Relaxed crystal structures

Co6OF11 (Amm2), relaxed in r2SCAN+U:
{"group": "Amm2", "cell": {"a": 9.497, "b": 6.663, "c": 6.523}, "sites": [["Co", "2a", 0, 0, 0], ["Co", "2b", 0.5, 0, 0.4626], ["Co", "4c", 0.1595, 0, 0.4617], ["Co", "4c", 0.3322, 0, 0.9621], ["O", "2a", 0, 0, 0.2672], ["F", "2a", 0, 0, 0.6871], ["F", "4c", 0.3296, 0, 0.6565], ["F", "4c", 0.3316, 0, 0.2675], ["F", "4e", 0.5, 0.196, 0.9612], ["F", "8f", 0.1632, 0.1947, 0.967]]}

CoF4 (P21/c), relaxed in PBE+U:
{"group": "P2_1/c", "cell": {"a": 6.046, "b": 5.183, "c": 5.259, "beta": 114.35}, "sites": [["Co", "2a", 0, 0, 0], ["F", "4e", 0.0866, 0.329, 0.2441], ["F", "4e", 0.2935, 0.8988, 0.1726]]}

CoF4 (R-3), relaxed in r2SCAN+U:
{"group": "R-3", "cell": {"a": 10.504, "c": 6.125}, "sites": [["Co", "9e", 0.5, 0, 0], ["F", "18f", 0.8149, 0.8612, 0.188], ["F", "18f", 0.7339, 0.7784, 0.573]]}

CoF4 (P2/c), relaxed in r2SCAN+U:
{"group": "P2/c", "cell": {"a": 4.856, "b": 5.489, "c": 9.044, "beta": 90.55}, "sites": [["Co", "2a", 0, 0, 0], ["Co", "2f", 0.5, 0.2445, 0.25], ["F", "4g", 0.3355, 0.0082, 0.1398], ["F", "4g", 0.8213, 0.2313, 0.1113], ["F", "4g", 0.8665, 0.7768, 0.1053], ["F", "4g", 0.3362, 0.4561, 0.1427]]}

CoF4 (C2/c), relaxed in r2SCAN+U:
{"group": "C2/c", "cell": {"a": 8.949, "b": 5.513, "c": 9.696, "beta": 91.21}, "sites": [["Co", "4c", 0.25, 0.25, 0], ["Co", "4e", 0, 1.0229, 0.25], ["F", "8f", 0.3936, 0.2812, 0.1663], ["F", "8f", 0.3576, 0.482, 0.9078], ["F", "8f", 0.359, 0.0303, 0.9354], ["F", "8f", 0.3892, 0.7292, 0.1661]]}
